Relaxed structures: F-43m LiZnP(110) on Pnma SrGd2O4(001)

3 cells of LiZnP(110) on 2 of SrGd2O4(001), with [1-1-2] along [010]; the film is strained by +2.0% and −1.0% in the plane and +0.0% along its normal. The learned potential PET-MAD placed the film on the substrate, for up to three pairs of terminations. DFT then relaxed up to 6 Å on each side of the interface, with the rest of the substrate held and the rest of the film rigid, and the same atoms of each slab alone.

The interface (32 Gd, 33 Li, 64 O, 33 P, 16 Sr and 33 Zn atoms), relaxed in r2SCAN+rVV10:
211
Lattice="6.9009 0 0 0 10.0542 0 0 0 60.48" pbc="T T F"
O 0.864 5.298 7.793
O 4.314 5.298 7.793
O 2.588 2.175 8.421
O 6.039 2.175 8.421
Sr 0.863 7.497 8.552
Sr 4.314 7.497 8.552
Gd 2.589 4.376 8.718
Gd 6.039 4.376 8.718
Gd 0.863 0.983 8.918
Gd 4.314 0.983 8.918
O 2.588 9.358 9.014
O 6.038 9.358 9.014
O 2.588 6.479 10.035
O 6.039 6.479 10.035
O 0.862 3.813 10.402
O 4.312 3.813 10.402
O 0.863 0.709 11.053
O 4.313 0.709 11.053
Gd 2.588 9.222 11.439
Gd 6.038 9.222 11.439
Gd 0.862 5.779 11.483
Gd 4.313 5.779 11.483
Sr 2.587 2.591 11.819
Sr 6.037 2.591 11.819
O 0.863 7.955 12.246
O 4.313 7.955 12.246
O 2.588 5.135 12.684
O 6.038 5.135 12.684
O 2.588 0.107 13.481
O 6.038 0.107 13.481
O 0.863 2.873 13.927
O 4.313 2.873 13.927
Sr 2.588 7.541 14.288
Sr 6.038 7.541 14.288
Gd 0.863 0.748 14.73
Gd 4.313 0.748 14.73
Gd 2.588 4.195 14.751
Gd 6.038 4.195 14.751
O 0.863 5.755 15.127
O 4.313 5.755 15.127
O 0.863 8.743 15.861
O 4.313 8.743 15.861
O 2.588 1.311 16.294
O 6.038 1.311 16.294
O 2.588 4.299 17.029
O 6.038 4.299 17.029
Gd 0.863 5.859 17.404
Gd 4.313 5.859 17.404
Gd 2.588 9.307 17.426
Gd 6.038 9.307 17.426
Sr 0.863 2.513 17.868
Sr 4.313 2.513 17.868
O 2.588 7.181 18.229
O 6.038 7.181 18.229
O 0.863 9.947 18.674
O 4.313 9.947 18.674
O 0.863 4.92 19.471
O 4.313 4.92 19.471
O 2.588 2.154 19.917
O 6.038 2.154 19.917
Sr 0.863 7.54 20.278
Sr 4.313 7.54 20.278
Gd 0.863 0.832 20.742
Gd 4.313 0.832 20.742
Gd 2.588 4.28 20.72
Gd 6.038 4.28 20.72
O 2.588 9.326 21.117
O 6.038 9.326 21.117
O 2.588 6.338 21.852
O 6.038 6.338 21.852
O 0.863 3.716 22.284
O 4.313 3.716 22.284
O 0.863 0.728 23.019
O 4.313 0.728 23.019
Gd 0.863 5.775 23.416
Gd 4.313 5.775 23.416
Gd 2.588 9.222 23.394
Gd 6.038 9.222 23.394
Sr 2.588 2.514 23.858
Sr 6.038 2.514 23.858
O 0.863 7.9 24.219
O 4.313 7.9 24.219
O 2.588 5.135 24.665
O 6.038 5.135 24.665
O 6.048 0.149 25.41
O 2.579 0.191 25.385
O 0.838 2.914 25.895
O 4.325 2.935 25.86
Sr 2.596 7.534 26.203
Sr 6.018 7.568 26.387
Gd 0.861 0.756 26.645
Gd 4.317 0.781 26.62
Gd 2.588 4.157 26.738
Gd 6.022 4.199 26.722
O 0.889 5.762 27.088
O 4.269 5.715 27.172
O 0.934 8.788 27.732
O 4.263 8.849 27.708
O 2.608 1.458 28.128
O 6.008 1.377 28.193
O 2.528 4.3 29.102
O 6.08 4.301 29.126
Gd 0.858 5.984 29.237
O 5.985 7.185 29.334
Gd 2.624 9.313 29.251
Gd 4.309 5.849 29.417
Gd 6.024 9.358 29.427
Sr 4.249 2.449 29.733
Sr 0.861 2.49 29.656
O 2.594 7.197 30.101
O 0.937 0.208 30.307
O 4.264 0.178 30.454
Li 2.849 7.322 31.97
Zn 1.17 0.022 32.247
Li 4.415 9.978 32.231
P 4.442 5.128 32.45
P 2.135 2.092 32.525
P 6.473 8.486 32.517
Li 2.101 4.451 32.557
Zn 6.385 6.265 32.986
Zn 4.224 2.888 33.078
Li 0.997 7.886 34.449
P 3.305 8.537 34.427
Li 3.147 0.92 34.516
P 5.624 1.787 34.52
Zn 0.978 2.733 34.526
P 0.994 5.275 34.537
Zn 3.337 6.102 34.531
Li 5.653 4.312 34.62
Zn 5.574 9.31 34.576
Li 6.737 0.978 36.546
P 2.124 1.857 36.529
Zn 4.43 2.657 36.513
Li 2.131 4.346 36.535
P 4.435 5.206 36.525
Li 4.408 7.71 36.503
Zn 2.155 9.354 36.481
Zn 6.73 6.097 36.556
P 6.737 8.559 36.557
Li 3.276 0.999 38.534
P 5.582 1.853 38.535
Zn 0.983 2.693 38.533
Li 5.576 4.35 38.534
P 0.981 5.204 38.535
Zn 3.284 6.044 38.533
Li 0.976 7.702 38.534
P 3.282 8.555 38.535
Zn 5.584 9.395 38.533
Li 6.727 0.999 40.545
P 2.132 1.853 40.546
Zn 4.434 2.693 40.544
Li 2.126 4.35 40.545
P 4.432 5.204 40.546
Zn 6.734 6.044 40.544
Li 4.426 7.702 40.545
P 6.732 8.555 40.546
Zn 2.134 9.395 40.544
Li 3.276 0.999 42.556
P 5.582 1.853 42.557
Zn 0.983 2.693 42.555
Li 5.576 4.35 42.556
P 0.981 5.204 42.557
Zn 3.284 6.044 42.555
Li 0.976 7.702 42.556
P 3.282 8.555 42.557
Zn 5.584 9.395 42.555
Li 6.727 0.999 44.567
P 2.132 1.853 44.568
Zn 4.434 2.693 44.566
Li 2.126 4.35 44.567
P 4.432 5.204 44.568
Zn 6.734 6.044 44.566
Li 4.426 7.702 44.567
P 6.732 8.555 44.568
Zn 2.134 9.395 44.566
Li 3.276 0.999 46.578
P 5.582 1.853 46.579
Zn 0.983 2.693 46.577
Li 5.576 4.35 46.578
P 0.981 5.204 46.579
Zn 3.284 6.044 46.577
Li 0.976 7.702 46.578
P 3.282 8.555 46.579
Zn 5.584 9.395 46.577
Li 6.724 0.999 48.58
P 2.126 1.857 48.563
Zn 4.424 2.7 48.571
Li 2.123 4.351 48.58
P 4.426 5.209 48.563
Zn 6.724 6.051 48.571
Li 4.423 7.702 48.58
P 6.727 8.56 48.563
Zn 2.124 9.402 48.571
Li 3.315 0.977 50.521
Li 5.615 4.328 50.521
Li 1.014 7.68 50.521
P 5.612 1.833 50.618
Zn 1.019 2.665 50.615
P 1.011 5.185 50.618
Zn 3.319 6.017 50.615
P 3.312 8.536 50.618
Zn 5.62 9.368 50.615
Zn 4.149 2.896 52.169
Zn 6.449 6.248 52.169
Zn 1.849 9.599 52.169
P 2.108 1.843 52.609
P 4.409 5.194 52.609
P 6.709 8.546 52.609
Li 6.652 1.02 52.794
Li 2.051 4.371 52.794
Li 4.351 7.723 52.794

The strained slab of F-43m LiZnP(110) alone (33 Li, 33 P and 33 Zn atoms), relaxed in r2SCAN+rVV10:
99
Lattice="6.9009 0 0 0 10.0542 0 0 0 33.6" pbc="T T F"
Li 6.63 1.015 6.524
Li 2.03 4.367 6.525
Li 4.33 7.718 6.525
P 2.102 1.839 6.728
P 4.403 5.19 6.728
P 6.703 8.541 6.729
Zn 4.139 2.892 7.196
Zn 6.439 6.243 7.196
Zn 1.839 9.595 7.196
P 5.602 1.833 8.743
Zn 1.011 2.661 8.72
P 1.001 5.184 8.743
Zn 3.311 6.012 8.72
P 3.302 8.536 8.743
Zn 5.611 9.364 8.721
Li 3.305 0.973 8.822
Li 5.606 4.324 8.822
Li 1.005 7.676 8.822
Li 6.712 0.988 10.774
P 2.117 1.85 10.785
Zn 4.42 2.689 10.786
Li 2.111 4.339 10.774
P 4.417 5.202 10.785
Zn 6.72 6.041 10.786
Li 4.412 7.691 10.774
P 6.718 8.553 10.785
Zn 2.12 9.392 10.786
Li 3.265 0.994 12.781
P 5.571 1.847 12.782
Zn 0.973 2.688 12.78
Li 5.566 4.345 12.781
P 0.971 5.199 12.782
Zn 3.273 6.039 12.78
Li 0.965 7.697 12.781
P 3.271 8.55 12.782
Zn 5.573 9.39 12.78
Li 6.716 0.994 14.792
P 2.121 1.847 14.793
Zn 4.423 2.688 14.791
Li 2.115 4.345 14.792
P 4.421 5.199 14.793
Zn 6.723 6.039 14.791
Li 4.415 7.697 14.792
P 6.721 8.55 14.793
Zn 2.123 9.39 14.791
Li 3.265 0.994 16.803
P 5.571 1.847 16.804
Zn 0.973 2.688 16.802
Li 5.566 4.345 16.803
P 0.971 5.199 16.804
Zn 3.273 6.039 16.802
Li 0.965 7.697 16.803
P 3.271 8.55 16.804
Zn 5.573 9.39 16.802
Li 6.716 0.994 18.814
P 2.121 1.847 18.814
Zn 4.423 2.688 18.813
Li 2.115 4.345 18.814
P 4.421 5.199 18.814
Zn 6.723 6.039 18.813
Li 4.415 7.697 18.814
P 6.721 8.55 18.814
Zn 2.123 9.39 18.813
Li 3.265 0.994 20.825
P 5.571 1.847 20.826
Zn 0.973 2.688 20.824
Li 5.566 4.345 20.825
P 0.971 5.199 20.826
Zn 3.273 6.039 20.824
Li 0.965 7.697 20.825
P 3.271 8.55 20.826
Zn 5.573 9.39 20.824
Li 6.713 0.994 22.826
P 2.115 1.852 22.81
Zn 4.413 2.695 22.818
Li 2.112 4.346 22.826
P 4.415 5.204 22.81
Zn 6.713 6.046 22.818
Li 4.413 7.697 22.826
P 6.716 8.555 22.81
Zn 2.113 9.397 22.818
Li 3.304 0.972 24.768
Li 5.604 4.323 24.768
Li 1.004 7.675 24.768
P 5.601 1.828 24.864
Zn 1.008 2.66 24.862
P 1 5.18 24.864
Zn 3.308 6.012 24.862
P 3.301 8.531 24.864
Zn 5.609 9.363 24.862
Zn 4.138 2.891 26.415
Zn 6.439 6.243 26.415
Zn 1.838 9.594 26.415
P 2.098 1.838 26.856
P 4.398 5.189 26.856
P 6.698 8.541 26.856
Li 6.641 1.015 27.041
Li 2.04 4.366 27.041
Li 4.341 7.718 27.041
